Relaxed structures: GaAs/In0.125Al0.1875Ga0.6875As0.75Sb0.25 on GaAs(001)

Each layer is strained to the substrate's lattice, and an alloy is one quasirandom cell.

A superlattice of the two layers (Al4As41Ga40In4Sb7), relaxed in r2SCAN:
96
Lattice="7.9917 0 0 0 7.9917 0 0 0 34.9071" pbc="T T T"
Ga 7.974 0.032 0.651
Ga 7.972 3.973 0.703
Ga 4.001 0.12 0.783
Ga 4 3.894 0.8
As 1.961 0.028 2.115
As 6.019 0.048 2.142
As 1.968 3.974 2.138
As 6.01 3.956 2.166
Ga 1.991 6.001 3.512
Ga 5.994 6.001 3.513
Ga 1.96 1.996 3.561
Ga 6.015 1.996 3.596
As 3.981 1.996 4.947
As 3.992 6 4.923
As 7.989 5.999 4.932
As 0.001 1.997 4.999
Ga 3.991 4.001 6.344
Ga 3.991 7.989 6.348
Ga -0.001 4.012 6.36
Ga 7.991 7.979 6.365
As 1.996 4.003 7.76
As 5.991 4.002 7.757
As 1.997 7.987 7.761
As 5.989 7.988 7.759
Ga 1.992 1.998 9.162
Ga 5.996 1.999 9.163
Ga 1.994 5.996 9.166
Ga 5.994 5.995 9.167
As 0 1.993 10.582
As 3.994 1.999 10.559
As 0.001 5.999 10.578
As 3.992 5.993 10.554
Ga 0.004 3.999 11.98
Ga 3.991 4.002 11.954
Ga 0.001 7.988 12.004
Ga 3.994 7.985 11.951
As 2.012 4.001 13.379
As 5.98 4.01 13.359
As 2.029 7.984 13.39
As 5.964 7.977 13.381
Ga 5.955 2.011 14.742
Ga 2.041 2.003 14.781
Ga 2.028 5.985 14.807
Ga 5.969 5.979 14.803
As 7.974 1.958 16.071
As 4.021 2.029 16.235
As 0.001 6.025 16.163
As 4.001 5.949 16.275
Al 7.96 0.038 17.505
Ga 4.032 0.007 17.602
In 0.001 3.943 17.724
Ga 4.014 3.971 17.764
Sb 1.969 0.122 19.12
Sb 6.028 0.015 19.236
As 2.084 3.878 19.242
As 5.932 3.965 19.283
In 1.892 5.947 20.737
Ga 6.046 5.891 20.726
Ga 2.022 2.053 20.843
Ga 5.983 2.087 20.814
As 7.981 2.046 22.247
As 4.019 2.048 22.276
As 7.865 5.947 22.333
Sb 4.068 5.976 22.336
Al 7.88 0.019 23.641
Ga 4.111 0.119 23.738
Al 7.976 3.976 23.767
Ga 3.998 3.908 23.852
Sb 1.999 0.009 25.192
As 6.013 0.03 25.219
As 1.979 3.97 25.219
As 6.006 3.97 25.217
Ga 5.988 2.013 26.638
Ga 5.98 5.98 26.619
Ga 2.017 2.078 26.733
Ga 2.036 5.896 26.703
As 7.961 1.979 28.022
As 7.98 6.003 28.035
As 4.042 2.048 28.122
As 4.031 5.932 28.136
Al 7.969 0.016 29.387
Ga 4.034 0.002 29.457
Ga 4.056 3.978 29.665
In 7.957 3.966 29.661
Sb 1.983 0.11 30.992
Sb 6.025 0.01 31.104
As 2.098 3.884 31.108
As 5.921 3.98 31.251
In 1.911 5.939 32.614
Ga 2.027 2.056 32.703
Ga 5.977 2.05 32.724
Ga 6.042 5.937 32.66
As 0.009 2.031 34.115
As 3.995 2.015 34.169
As 7.897 5.972 34.217
Sb 4.052 5.997 34.257
